Relaxed structures from a DFT study of these cases:
- HfCl4 adsorbed on a full inhibitor layer of HCOOH (bound by HCOOH → CHO2* + ½ H2; 7.6 per nm²) on bare Ru(0001)
- the reaction [CHO2]* + HfCl4 → Cl* + [CHO2]HfCl3* at a full inhibitor layer of HCOOH (bound by HCOOH → CHO2* + ½ H2; 7.6 per nm²) on bare Ru(0001)
- the reaction HfCl4 → HfCl3* + Cl* at a full inhibitor layer of HCOOH (bound by HCOOH → CHO2* + ½ H2; 7.6 per nm²) on bare Ru(0001)
- HfCl4 adsorbed on a full inhibitor layer of HCOOH (bound by HCOOH → CHO2* + ½ H2; 7.6 per nm²), less one molecule per cell, on bare Ru(0001)
- the reaction [CHO2]* + HfCl4 → Cl* + [CHO2]HfCl3* at a full inhibitor layer of HCOOH (bound by HCOOH → CHO2* + ½ H2; 7.6 per nm²), less one molecule per cell, on bare Ru(0001)
- the reaction HfCl4 → HfCl3* + Cl* at a full inhibitor layer of HCOOH (bound by HCOOH → CHO2* + ½ H2; 7.6 per nm²), less one molecule per cell, on bare Ru(0001)

They can include metastable forms and reference structures, such as a clean host or a free molecule. Learned potentials proposed many of the starting structures, and made any amorphous part.

A slab (C11Cl4H11HfO22Ru100), relaxed in r2SCAN+rVV10 with the first 50 atoms held:
149
Lattice="13.485 0 0 -6.7425 11.6784 0 0 0 25" pbc="T T F"
Ru 0 1.557 6
Ru 2.697 1.557 6
Ru 5.394 1.557 6
Ru 8.091 1.557 6
Ru 10.788 1.557 6
Ru -1.349 3.893 6
Ru 1.348 3.893 6
Ru 4.045 3.893 6
Ru 6.742 3.893 6
Ru 9.439 3.893 6
Ru -2.697 6.229 6
Ru 0 6.229 6
Ru 2.697 6.229 6
Ru 5.394 6.229 6
Ru 8.091 6.229 6
Ru -4.046 8.564 6
Ru -1.349 8.564 6
Ru 1.348 8.564 6
Ru 4.045 8.564 6
Ru 6.742 8.564 6
Ru -5.394 10.9 6
Ru -2.697 10.9 6
Ru 0 10.9 6
Ru 2.697 10.9 6
Ru 5.394 10.9 6
Ru 1.348 0.779 8.126
Ru 4.045 0.779 8.126
Ru 6.742 0.779 8.126
Ru 9.439 0.779 8.126
Ru 12.136 0.779 8.126
Ru 0 3.114 8.126
Ru 2.697 3.114 8.126
Ru 5.394 3.114 8.126
Ru 8.091 3.114 8.126
Ru 10.788 3.114 8.126
Ru -1.349 5.45 8.126
Ru 1.348 5.45 8.126
Ru 4.045 5.45 8.126
Ru 6.742 5.45 8.126
Ru 9.439 5.45 8.126
Ru -2.697 7.786 8.126
Ru 0 7.786 8.126
Ru 2.697 7.786 8.126
Ru 5.394 7.786 8.126
Ru 8.091 7.786 8.126
Ru -4.046 10.121 8.126
Ru -1.349 10.121 8.126
Ru 1.348 10.121 8.126
Ru 4.045 10.121 8.126
Ru 6.742 10.121 8.126
Ru 0.001 6.231 10.245
Ru -1.349 8.562 10.248
Ru 1.353 8.569 10.24
Ru 0.006 1.557 10.256
Ru 2.7 1.56 10.266
Ru 5.394 1.562 10.264
Ru 8.088 1.558 10.252
Ru 10.791 1.564 10.254
Ru -1.348 3.888 10.253
Ru 1.356 3.884 10.258
Ru 4.051 3.883 10.271
Ru 6.735 3.89 10.263
Ru 9.44 3.891 10.259
Ru -2.694 6.226 10.252
Ru 2.704 6.227 10.251
Ru 5.393 6.222 10.254
Ru 8.089 6.229 10.257
Ru -4.051 8.562 10.252
Ru 4.037 8.566 10.255
Ru 6.741 8.565 10.254
Ru -5.39 10.903 10.258
Ru -2.702 10.903 10.253
Ru 0.003 10.9 10.253
Ru 2.693 10.906 10.253
Ru 5.394 10.902 10.256
Ru 1.357 5.448 12.238
Ru 6.768 0.743 12.296
Ru 1.342 0.757 12.3
Ru 4.053 0.763 12.303
Ru 9.469 0.798 12.293
Ru 12.116 0.798 12.292
Ru 0.032 3.122 12.293
Ru 2.698 3.112 12.331
Ru 5.403 3.106 12.332
Ru 8.064 3.114 12.29
Ru 10.789 3.152 12.297
Ru 9.461 5.439 12.294
Ru -1.304 5.474 12.289
Ru 4.031 5.452 12.293
Ru 6.741 5.474 12.293
Ru -2.708 7.796 12.286
Ru 0.002 7.787 12.28
Ru 2.677 7.754 12.287
Ru 5.369 7.815 12.292
Ru 8.069 7.765 12.296
Ru -4.031 10.081 12.293
Ru -1.347 10.114 12.253
Ru 1.34 10.121 12.291
Ru 4.04 10.105 12.289
Ru 6.759 10.141 12.294
O 2.584 7.43 14.346
O -0.075 7.685 14.349
O 6.949 0.534 14.353
O 1.209 0.591 14.356
O 9.676 0.827 14.358
O 11.922 0.87 14.357
O 7.863 3.158 14.36
O 0.276 3.277 14.362
O 10.748 3.381 14.359
O 9.606 5.314 14.366
O 3.805 5.538 14.352
O -1.054 5.661 14.366
O 6.772 5.671 14.361
O 7.949 7.582 14.363
O -2.768 7.94 14.366
O 5.264 8.035 14.368
O -3.974 9.825 14.358
O 4.088 9.947 14.357
O 1.202 10.199 14.352
O 6.854 10.312 14.363
O 2.51 3.104 14.619
O 5.62 3.115 14.569
Cl 4.14 0.49 14.668
C 10.799 0.847 14.92
C 10.202 4.359 14.923
C 3.174 6.472 14.91
C 7.349 6.636 14.926
C -0.591 6.694 14.918
C -3.393 8.874 14.929
C 4.711 9.018 14.924
C 0.735 11.221 14.917
C -6.09 11.298 14.925
C 6.827 3.243 15.025
C 1.297 3.245 15.053
H 10.8 0.848 16.017
H 10.242 4.377 16.02
H 3.128 6.438 16.005
H 7.324 6.645 16.023
H -0.622 6.718 16.016
H -3.416 8.867 16.026
H 4.753 9.05 16.02
H 0.767 11.245 16.013
H -6.095 11.316 16.021
Hf 4.11 2.487 16.115
H 1.175 3.358 16.134
H 6.924 3.415 16.099
Cl 4.326 4.542 17.276
Cl 5.791 1.419 17.411
Cl 2.383 1.575 17.468

A slab (C11Cl4H11HfO22Ru100), relaxed in r2SCAN+rVV10 with the first 50 atoms held:
149
Lattice="13.485 0 0 -6.7425 11.6784 0 0 0 25" pbc="T T F"
Ru 0 1.557 6
Ru 2.697 1.557 6
Ru 5.394 1.557 6
Ru 8.091 1.557 6
Ru 10.788 1.557 6
Ru -1.349 3.893 6
Ru 1.348 3.893 6
Ru 4.045 3.893 6
Ru 6.742 3.893 6
Ru 9.439 3.893 6
Ru -2.697 6.229 6
Ru 0 6.229 6
Ru 2.697 6.229 6
Ru 5.394 6.229 6
Ru 8.091 6.229 6
Ru -4.046 8.564 6
Ru -1.349 8.564 6
Ru 1.348 8.564 6
Ru 4.045 8.564 6
Ru 6.742 8.564 6
Ru -5.394 10.9 6
Ru -2.697 10.9 6
Ru 0 10.9 6
Ru 2.697 10.9 6
Ru 5.394 10.9 6
Ru 1.348 0.779 8.126
Ru 4.045 0.779 8.126
Ru 6.742 0.779 8.126
Ru 9.439 0.779 8.126
Ru 12.136 0.779 8.126
Ru 0 3.114 8.126
Ru 2.697 3.114 8.126
Ru 5.394 3.114 8.126
Ru 8.091 3.114 8.126
Ru 10.788 3.114 8.126
Ru -1.349 5.45 8.126
Ru 1.348 5.45 8.126
Ru 4.045 5.45 8.126
Ru 6.742 5.45 8.126
Ru 9.439 5.45 8.126
Ru -2.697 7.786 8.126
Ru 0 7.786 8.126
Ru 2.697 7.786 8.126
Ru 5.394 7.786 8.126
Ru 8.091 7.786 8.126
Ru -4.046 10.121 8.126
Ru -1.349 10.121 8.126
Ru 1.348 10.121 8.126
Ru 4.045 10.121 8.126
Ru 6.742 10.121 8.126
Ru 4.042 3.891 10.248
Ru 2.702 6.216 10.248
Ru 5.399 6.223 10.246
Ru 1.344 8.569 10.227
Ru 4.053 8.566 10.239
Ru 2.694 10.915 10.245
Ru 0.002 1.561 10.263
Ru 2.697 1.554 10.253
Ru 5.392 1.556 10.256
Ru 8.081 1.558 10.26
Ru 10.786 1.561 10.258
Ru -1.348 3.894 10.268
Ru 1.343 3.892 10.267
Ru 6.738 3.89 10.257
Ru 9.436 3.889 10.261
Ru -2.694 6.227 10.26
Ru -0.002 6.228 10.259
Ru 8.095 6.228 10.256
Ru -4.041 8.567 10.258
Ru -1.354 8.558 10.26
Ru 6.742 8.564 10.251
Ru -5.388 10.896 10.257
Ru -2.69 10.898 10.261
Ru 0.004 10.901 10.257
Ru 5.4 10.907 10.255
Ru 2.684 7.797 12.227
Ru 1.348 0.736 12.297
Ru 6.712 0.731 12.307
Ru 4.04 0.78 12.273
Ru 9.442 0.78 12.297
Ru 12.099 0.796 12.305
Ru 0.019 3.108 12.317
Ru 2.683 3.086 12.302
Ru 5.386 3.114 12.294
Ru 8.045 3.105 12.307
Ru 10.772 3.136 12.301
Ru 4.038 5.449 12.286
Ru 9.453 5.431 12.299
Ru -1.319 5.478 12.315
Ru 1.381 5.468 12.303
Ru 6.748 5.478 12.291
Ru -2.711 7.792 12.299
Ru 0.034 7.807 12.276
Ru 5.36 7.804 12.284
Ru 8.071 7.773 12.29
Ru -4.005 10.109 12.3
Ru -1.322 10.111 12.295
Ru 1.364 10.105 12.263
Ru 4.06 10.107 12.275
Ru 6.764 10.13 12.293
O 9.596 0.744 14.345
O 5.518 3.172 14.348
O 3.885 5.529 14.345
O 6.789 5.685 14.349
O -2.869 7.935 14.347
Cl 1.531 8.641 14.254
O 4.12 9.941 14.349
O 1.278 0.507 14.363
O 6.371 0.613 14.384
O 11.849 0.822 14.363
O 2.499 2.959 14.367
O 0.244 3.069 14.379
O 7.769 3.069 14.371
O 10.633 3.303 14.362
O 9.541 5.265 14.371
O -1.158 5.486 14.389
O 1.638 5.616 14.392
O 7.922 7.624 14.355
O 5.158 7.957 14.358
O -3.808 9.974 14.373
O 6.873 10.257 14.364
C 10.717 0.769 14.914
C 1.367 2.955 14.926
C 6.638 3.13 14.918
C 10.061 4.265 14.926
C 2.782 5.581 14.932
C 7.339 6.661 14.914
C -3.371 8.927 14.924
C 4.657 8.961 14.921
C -6.049 11.227 14.927
O -0.818 10.18 14.991
C -0.702 11.437 15.217
C -0.805 6.051 15.426
O -0.666 7.307 15.578
H 10.703 0.742 16.01
H 1.371 2.869 16.021
H 6.627 3.143 16.015
H 10.021 4.236 16.023
H 2.804 5.618 16.027
H 7.31 6.674 16.01
H -3.414 8.893 16.018
H 4.657 8.971 16.018
H -6.06 11.236 16.024
H 5.821 0.117 16.231
H -0.621 5.427 16.312
Hf 0.148 8.892 16.537
Cl 1.654 10.689 16.994
Cl 1.48 7.346 17.754
Cl -1.565 9.354 18.065

A slab (C11Cl4H11HfO22Ru100), relaxed in r2SCAN+rVV10 with the first 50 atoms held:
149
Lattice="13.485 0 0 -6.7425 11.6784 0 0 0 25" pbc="T T F"
Ru 0 1.557 6
Ru 2.697 1.557 6
Ru 5.394 1.557 6
Ru 8.091 1.557 6
Ru 10.788 1.557 6
Ru -1.349 3.893 6
Ru 1.348 3.893 6
Ru 4.045 3.893 6
Ru 6.742 3.893 6
Ru 9.439 3.893 6
Ru -2.697 6.229 6
Ru 0 6.229 6
Ru 2.697 6.229 6
Ru 5.394 6.229 6
Ru 8.091 6.229 6
Ru -4.046 8.564 6
Ru -1.349 8.564 6
Ru 1.348 8.564 6
Ru 4.045 8.564 6
Ru 6.742 8.564 6
Ru -5.394 10.9 6
Ru -2.697 10.9 6
Ru 0 10.9 6
Ru 2.697 10.9 6
Ru 5.394 10.9 6
Ru 1.348 0.779 8.126
Ru 4.045 0.779 8.126
Ru 6.742 0.779 8.126
Ru 9.439 0.779 8.126
Ru 12.136 0.779 8.126
Ru 0 3.114 8.126
Ru 2.697 3.114 8.126
Ru 5.394 3.114 8.126
Ru 8.091 3.114 8.126
Ru 10.788 3.114 8.126
Ru -1.349 5.45 8.126
Ru 1.348 5.45 8.126
Ru 4.045 5.45 8.126
Ru 6.742 5.45 8.126
Ru 9.439 5.45 8.126
Ru -2.697 7.786 8.126
Ru 0 7.786 8.126
Ru 2.697 7.786 8.126
Ru 5.394 7.786 8.126
Ru 8.091 7.786 8.126
Ru -4.046 10.121 8.126
Ru -1.349 10.121 8.126
Ru 1.348 10.121 8.126
Ru 4.045 10.121 8.126
Ru 6.742 10.121 8.126
Ru 8.087 1.556 10.249
Ru -2.693 6.226 10.249
Ru 5.392 6.224 10.246
Ru -4.053 8.563 10.25
Ru -1.349 8.561 10.248
Ru 1.353 8.565 10.244
Ru 4.042 8.57 10.246
Ru 0.007 1.557 10.253
Ru 2.704 1.56 10.267
Ru 5.392 1.562 10.264
Ru 10.791 1.562 10.252
Ru -1.346 3.89 10.252
Ru 1.354 3.888 10.261
Ru 4.046 3.887 10.269
Ru 6.736 3.886 10.256
Ru 9.44 3.891 10.254
Ru 0.009 6.226 10.257
Ru 2.703 6.226 10.253
Ru 8.09 6.227 10.253
Ru 6.739 8.561 10.25
Ru -5.39 10.902 10.254
Ru -2.701 10.904 10.255
Ru 0.001 10.898 10.251
Ru 2.692 10.904 10.253
Ru 5.394 10.904 10.253
Ru 6.765 0.74 12.292
Ru 1.34 0.751 12.297
Ru 4.054 0.763 12.312
Ru 9.469 0.794 12.291
Ru 12.115 0.799 12.29
Ru 0.025 3.12 12.29
Ru 2.697 3.109 12.331
Ru 5.4 3.112 12.328
Ru 8.067 3.111 12.279
Ru 10.787 3.15 12.293
Ru 4.064 5.445 12.269
Ru 9.46 5.437 12.288
Ru -1.315 5.475 12.288
Ru 1.399 5.463 12.292
Ru 6.735 5.47 12.286
Ru -2.721 7.799 12.281
Ru -0.017 7.79 12.288
Ru 2.686 7.769 12.279
Ru 5.358 7.804 12.286
Ru 8.062 7.761 12.293
Ru -4.035 10.085 12.289
Ru -1.349 10.113 12.253
Ru 1.334 10.122 12.291
Ru 4.046 10.105 12.288
Ru 6.755 10.138 12.289
O 7.89 3.146 14.343
O 0.217 3.215 14.346
O 2.607 7.633 14.348
O 6.943 0.541 14.352
O 1.204 0.57 14.352
O 9.675 0.813 14.356
O 11.92 0.862 14.354
O 10.731 3.374 14.353
O 9.574 5.3 14.358
O 1.668 5.604 14.379
O -1.183 5.685 14.355
O 6.752 5.658 14.355
O 7.92 7.575 14.361
O -0.188 7.703 14.363
O -2.831 7.934 14.361
O 5.23 7.981 14.352
O -3.99 9.843 14.356
O 4.11 9.929 14.351
O 1.184 10.202 14.358
O 6.844 10.294 14.357
O 5.65 3.094 14.537
O 2.458 3.053 14.566
Cl 4.138 0.502 14.697
C 10.799 0.833 14.918
C 10.174 4.347 14.916
C 2.138 6.635 14.934
C 7.318 6.629 14.922
C -0.745 6.718 14.915
C -3.438 8.876 14.927
C 4.678 8.962 14.914
C 0.722 11.227 14.92
C -6.098 11.279 14.919
C 1.249 3.235 15.016
C 6.851 3.236 15.002
H 10.8 0.829 16.015
Hf 4.064 2.554 16.039
H 10.206 4.361 16.013
H 7.281 6.642 16.019
H 2.135 6.653 16.029
H -0.825 6.752 16.01
H -3.472 8.862 16.024
H 4.689 8.967 16.011
H -6.105 11.297 16.016
H 0.75 11.254 16.016
H 1.152 3.396 16.09
H 6.94 3.421 16.073
Cl 4.18 4.839 16.686
Cl 2.389 1.741 17.516
Cl 5.745 1.687 17.487

A slab (C11H11O22Ru100), relaxed in r2SCAN+rVV10 with the first 50 atoms held:
144
Lattice="13.485 0 0 -6.7425 11.6784 0 0 0 25" pbc="T T F"
Ru 0 1.557 6
Ru 2.697 1.557 6
Ru 5.394 1.557 6
Ru 8.091 1.557 6
Ru 10.788 1.557 6
Ru -1.349 3.893 6
Ru 1.348 3.893 6
Ru 4.045 3.893 6
Ru 6.742 3.893 6
Ru 9.439 3.893 6
Ru -2.697 6.229 6
Ru 0 6.229 6
Ru 2.697 6.229 6
Ru 5.394 6.229 6
Ru 8.091 6.229 6
Ru -4.046 8.564 6
Ru -1.349 8.564 6
Ru 1.348 8.564 6
Ru 4.045 8.564 6
Ru 6.742 8.564 6
Ru -5.394 10.9 6
Ru -2.697 10.9 6
Ru 0 10.9 6
Ru 2.697 10.9 6
Ru 5.394 10.9 6
Ru 1.348 0.779 8.126
Ru 4.045 0.779 8.126
Ru 6.742 0.779 8.126
Ru 9.439 0.779 8.126
Ru 12.136 0.779 8.126
Ru 0 3.114 8.126
Ru 2.697 3.114 8.126
Ru 5.394 3.114 8.126
Ru 8.091 3.114 8.126
Ru 10.788 3.114 8.126
Ru -1.349 5.45 8.126
Ru 1.348 5.45 8.126
Ru 4.045 5.45 8.126
Ru 6.742 5.45 8.126
Ru 9.439 5.45 8.126
Ru -2.697 7.786 8.126
Ru 0 7.786 8.126
Ru 2.697 7.786 8.126
Ru 5.394 7.786 8.126
Ru 8.091 7.786 8.126
Ru -4.046 10.121 8.126
Ru -1.349 10.121 8.126
Ru 1.348 10.121 8.126
Ru 4.045 10.121 8.126
Ru 6.742 10.121 8.126
Ru 2.701 1.558 10.249
Ru 4.044 3.891 10.244
Ru -1.351 8.559 10.246
Ru 1.353 8.565 10.249
Ru -2.698 10.904 10.25
Ru 0.004 1.56 10.261
Ru 5.392 1.561 10.253
Ru 8.084 1.56 10.261
Ru 10.789 1.561 10.258
Ru -1.348 3.888 10.259
Ru 1.345 3.888 10.26
Ru 6.742 3.889 10.26
Ru 9.436 3.888 10.263
Ru -2.695 6.226 10.255
Ru 0.006 6.226 10.26
Ru 2.699 6.228 10.256
Ru 5.396 6.226 10.25
Ru 8.092 6.229 10.258
Ru -4.051 8.566 10.255
Ru 4.042 8.569 10.25
Ru 6.741 8.562 10.255
Ru -5.391 10.897 10.255
Ru 0.006 10.896 10.252
Ru 2.693 10.904 10.257
Ru 5.396 10.904 10.259
Ru -1.35 10.123 12.246
Ru 1.358 0.745 12.295
Ru 6.727 0.729 12.296
Ru 4.051 0.77 12.271
Ru 9.458 0.789 12.3
Ru 12.111 0.796 12.3
Ru 0.027 3.115 12.315
Ru 2.693 3.1 12.297
Ru 5.394 3.109 12.301
Ru 8.054 3.103 12.311
Ru 10.782 3.142 12.302
Ru 4.063 5.438 12.261
Ru 9.457 5.433 12.297
Ru -1.316 5.47 12.295
Ru 1.394 5.46 12.294
Ru 6.743 5.475 12.296
Ru -2.722 7.802 12.291
Ru -0.019 7.789 12.292
Ru 2.686 7.769 12.285
Ru 5.362 7.803 12.29
Ru 8.072 7.77 12.298
Ru -4.007 10.117 12.295
Ru 1.333 10.123 12.296
Ru 4.049 10.103 12.291
Ru 6.767 10.135 12.294
O 6.667 0.409 14.379
O 1.298 0.538 14.362
O 9.646 0.792 14.368
O 11.899 0.836 14.366
O 2.533 3.02 14.356
O 0.276 3.133 14.373
O 5.542 3.093 14.365
O 7.797 3.05 14.384
O 10.709 3.352 14.364
O 9.558 5.281 14.368
O 1.698 5.579 14.383
O -1.185 5.672 14.363
O 6.778 5.684 14.368
O 2.628 7.616 14.362
O 7.956 7.603 14.366
O -0.175 7.685 14.375
O -2.827 7.974 14.376
O 5.248 7.985 14.363
O 4.119 9.928 14.358
O -3.745 10.022 14.385
O 1.171 10.21 14.368
O 6.905 10.279 14.37
C 10.773 0.81 14.924
C 1.405 3.054 14.917
C 6.665 3.062 14.93
C 10.144 4.321 14.925
C 2.194 6.593 14.934
C -0.73 6.696 14.923
C 7.358 6.652 14.924
C -3.291 8.989 14.942
C 4.695 8.967 14.919
C 0.566 11.15 14.931
C -6.023 11.256 14.925
H 10.774 0.806 16.021
H 1.413 3.018 16.014
H 6.653 3.042 16.027
H 10.161 4.327 16.023
H 2.254 6.577 16.032
H -0.799 6.722 16.02
H 7.338 6.663 16.021
H -3.286 8.988 16.041
H 4.713 8.98 16.017
H 0.572 11.149 16.03
H -6.034 11.27 16.023

A slab (C11H11O22Ru100), relaxed in r2SCAN+rVV10 with the first 50 atoms held:
144
Lattice="13.485 0 0 -6.7425 11.6784 0 0 0 25" pbc="T T F"
Ru 0 1.557 6
Ru 2.697 1.557 6
Ru 5.394 1.557 6
Ru 8.091 1.557 6
Ru 10.788 1.557 6
Ru -1.349 3.893 6
Ru 1.348 3.893 6
Ru 4.045 3.893 6
Ru 6.742 3.893 6
Ru 9.439 3.893 6
Ru -2.697 6.229 6
Ru 0 6.229 6
Ru 2.697 6.229 6
Ru 5.394 6.229 6
Ru 8.091 6.229 6
Ru -4.046 8.564 6
Ru -1.349 8.564 6
Ru 1.348 8.564 6
Ru 4.045 8.564 6
Ru 6.742 8.564 6
Ru -5.394 10.9 6
Ru -2.697 10.9 6
Ru 0 10.9 6
Ru 2.697 10.9 6
Ru 5.394 10.9 6
Ru 1.348 0.779 8.126
Ru 4.045 0.779 8.126
Ru 6.742 0.779 8.126
Ru 9.439 0.779 8.126
Ru 12.136 0.779 8.126
Ru 0 3.114 8.126
Ru 2.697 3.114 8.126
Ru 5.394 3.114 8.126
Ru 8.091 3.114 8.126
Ru 10.788 3.114 8.126
Ru -1.349 5.45 8.126
Ru 1.348 5.45 8.126
Ru 4.045 5.45 8.126
Ru 6.742 5.45 8.126
Ru 9.439 5.45 8.126
Ru -2.697 7.786 8.126
Ru 0 7.786 8.126
Ru 2.697 7.786 8.126
Ru 5.394 7.786 8.126
Ru 8.091 7.786 8.126
Ru -4.046 10.121 8.126
Ru -1.349 10.121 8.126
Ru 1.348 10.121 8.126
Ru 4.045 10.121 8.126
Ru 6.742 10.121 8.126
Ru 5.402 6.223 10.247
Ru -1.349 8.56 10.246
Ru 1.35 8.566 10.239
Ru 0.005 1.559 10.261
Ru 2.698 1.554 10.252
Ru 5.39 1.559 10.252
Ru 8.083 1.56 10.26
Ru 10.788 1.562 10.258
Ru -1.348 3.889 10.26
Ru 1.346 3.894 10.267
Ru 4.045 3.889 10.251
Ru 6.74 3.89 10.261
Ru 9.438 3.889 10.263
Ru -2.693 6.225 10.258
Ru 0.003 6.227 10.258
Ru 2.702 6.224 10.253
Ru 8.095 6.229 10.258
Ru -4.05 8.567 10.255
Ru 4.044 8.568 10.251
Ru 6.74 8.563 10.256
Ru -5.394 10.896 10.259
Ru -2.7 10.904 10.251
Ru 0.007 10.896 10.25
Ru 2.693 10.908 10.254
Ru 5.394 10.903 10.26
Ru 2.687 7.791 12.247
Ru -1.348 10.123 12.245
Ru 1.352 0.737 12.301
Ru 6.725 0.73 12.295
Ru 4.049 0.766 12.272
Ru 9.456 0.792 12.299
Ru 12.109 0.794 12.301
Ru 0.021 3.115 12.312
Ru 2.684 3.087 12.303
Ru 5.396 3.099 12.3
Ru 8.055 3.104 12.31
Ru 10.784 3.145 12.303
Ru 4.053 5.447 12.284
Ru 9.462 5.434 12.299
Ru -1.307 5.475 12.302
Ru 1.399 5.473 12.301
Ru 6.754 5.475 12.296
Ru -2.715 7.803 12.292
Ru 0 7.79 12.287
Ru 5.354 7.801 12.288
Ru 8.072 7.773 12.297
Ru -4.009 10.113 12.298
Ru 1.337 10.12 12.293
Ru 4.035 10.099 12.289
Ru 6.755 10.128 12.297
O 6.66 0.398 14.38
O 1.273 0.507 14.37
O 9.634 0.799 14.367
O 11.886 0.815 14.369
O 2.489 2.975 14.372
O 0.235 3.106 14.374
O 5.552 3.056 14.358
O 7.807 3.052 14.382
O 10.723 3.358 14.366
O 9.586 5.295 14.371
O 3.96 5.49 14.355
O -1.116 5.69 14.367
O 1.72 5.666 14.388
O 6.815 5.675 14.358
O 7.946 7.619 14.366
O -0.078 7.691 14.36
O 5.147 7.948 14.37
O -2.792 7.979 14.377
O 4.011 9.884 14.37
O -3.75 10.01 14.387
O 1.176 10.208 14.368
O 6.863 10.256 14.375
C 10.76 0.807 14.925
C 1.355 2.986 14.924
C 6.673 3.045 14.925
C 10.169 4.332 14.928
C 2.855 5.584 14.93
C -0.602 6.693 14.919
C 7.369 6.651 14.919
C 4.603 8.929 14.93
C -3.271 8.989 14.942
C 0.559 11.14 14.932
C -6.057 11.229 14.932
H 10.759 0.806 16.023
H 1.352 2.907 16.02
H 6.658 3.026 16.023
H 10.194 4.342 16.025
H 2.873 5.606 16.029
H -0.606 6.697 16.017
H 7.347 6.659 16.017
H 4.625 8.942 16.029
H -3.255 8.992 16.041
H 0.554 11.132 16.031
H -6.07 11.242 16.03

A slab (C11Cl4H11HfO22Ru100), relaxed in r2SCAN+rVV10 with the first 50 atoms held:
149
Lattice="13.485 0 0 -6.7425 11.6784 0 0 0 25" pbc="T T F"
Ru 0 1.557 6
Ru 2.697 1.557 6
Ru 5.394 1.557 6
Ru 8.091 1.557 6
Ru 10.788 1.557 6
Ru -1.349 3.893 6
Ru 1.348 3.893 6
Ru 4.045 3.893 6
Ru 6.742 3.893 6
Ru 9.439 3.893 6
Ru -2.697 6.229 6
Ru 0 6.229 6
Ru 2.697 6.229 6
Ru 5.394 6.229 6
Ru 8.091 6.229 6
Ru -4.046 8.564 6
Ru -1.349 8.564 6
Ru 1.348 8.564 6
Ru 4.045 8.564 6
Ru 6.742 8.564 6
Ru -5.394 10.9 6
Ru -2.697 10.9 6
Ru 0 10.9 6
Ru 2.697 10.9 6
Ru 5.394 10.9 6
Ru 1.348 0.779 8.126
Ru 4.045 0.779 8.126
Ru 6.742 0.779 8.126
Ru 9.439 0.779 8.126
Ru 12.136 0.779 8.126
Ru 0 3.114 8.126
Ru 2.697 3.114 8.126
Ru 5.394 3.114 8.126
Ru 8.091 3.114 8.126
Ru 10.788 3.114 8.126
Ru -1.349 5.45 8.126
Ru 1.348 5.45 8.126
Ru 4.045 5.45 8.126
Ru 6.742 5.45 8.126
Ru 9.439 5.45 8.126
Ru -2.697 7.786 8.126
Ru 0 7.786 8.126
Ru 2.697 7.786 8.126
Ru 5.394 7.786 8.126
Ru 8.091 7.786 8.126
Ru -4.046 10.121 8.126
Ru -1.349 10.121 8.126
Ru 1.348 10.121 8.126
Ru 4.045 10.121 8.126
Ru 6.742 10.121 8.126
Ru 0.023 1.563 10.239
Ru 5.388 1.565 10.249
Ru 10.77 1.563 10.225
Ru 5.402 6.229 10.25
Ru -1.353 8.555 10.243
Ru 1.348 8.562 10.245
Ru 6.749 8.561 10.249
Ru 0.005 10.9 10.245
Ru 5.397 10.877 10.233
Ru 2.696 1.558 10.256
Ru 8.079 1.568 10.256
Ru -1.348 3.901 10.271
Ru 1.351 3.894 10.276
Ru 4.04 3.888 10.255
Ru 6.738 3.895 10.263
Ru 9.436 3.895 10.263
Ru -2.686 6.215 10.281
Ru -0.001 6.217 10.272
Ru 2.698 6.233 10.261
Ru 8.106 6.223 10.271
Ru -4.044 8.562 10.258
Ru 4.041 8.571 10.253
Ru -5.393 10.899 10.26
Ru -2.703 10.905 10.25
Ru 2.691 10.901 10.255
Ru 12.137 0.788 12.197
Ru -1.352 10.122 12.236
Ru 1.353 0.745 12.309
Ru 6.711 0.741 12.282
Ru 4.046 0.77 12.268
Ru 9.421 0.785 12.285
Ru -0.012 3.096 12.298
Ru 2.678 3.081 12.331
Ru 5.402 3.106 12.303
Ru 8.063 3.112 12.317
Ru 10.8 3.077 12.277
Ru 4.059 5.44 12.281
Ru 9.483 5.416 12.33
Ru 1.402 5.46 12.313
Ru 6.748 5.486 12.302
Ru -2.706 7.798 12.305
Ru -0.006 7.774 12.279
Ru 2.712 7.83 12.297
Ru 5.36 7.82 12.285
Ru 8.076 7.776 12.297
Ru -4.014 10.11 12.303
Ru 1.313 10.123 12.29
Ru 6.748 10.131 12.294
Ru 4.038 10.184 12.293
Ru -1.304 5.453 12.367
Cl 12.004 2.073 14.149
O 6.501 0.391 14.349
O 3.981 5.409 14.332
O -0.054 7.744 14.329
O 5.154 7.99 14.338
O 1.224 0.546 14.382
O 9.463 0.7 14.366
O 2.694 2.817 14.406
O 5.582 3.072 14.355
O 7.835 3.067 14.382
O 9.46 5.387 14.395
O 1.745 5.576 14.352
O 6.769 5.727 14.362
O 7.908 7.669 14.352
O -2.774 7.981 14.385
O 2.908 8.036 14.361
O -3.774 9.993 14.388
O 1.023 10.207 14.362
O 6.807 10.301 14.361
O 4.015 10.545 14.365
O -0.915 5.691 14.683
C 6.7 3.062 14.928
C 2.868 5.499 14.908
C 7.305 6.72 14.915
C 4.04 8.079 14.909
C 0.355 11.112 14.916
C -6.112 11.26 14.936
C 3.394 11.478 14.93
C -3.287 8.977 14.951
C -0.431 6.82 15.062
O 0.677 3.362 15.207
C 1.841 2.884 15.322
C 9.769 4.798 15.441
O 10.734 3.993 15.583
H 6.685 3.044 16.025
H 2.868 5.508 16.003
H 7.249 6.762 16.01
H 4.055 8.183 16.001
H -3.291 8.97 16.049
H 0.269 11.063 16.01
H -6.145 11.272 16.033
H 3.453 11.52 16.026
H -0.345 6.986 16.142
H 2.158 2.528 16.31
H 9.162 5.008 16.332
Hf -0.863 4.196 16.447
Cl -1.12 2.142 17.582
Cl 1.055 5.006 17.687
Cl -2.061 5.78 17.839
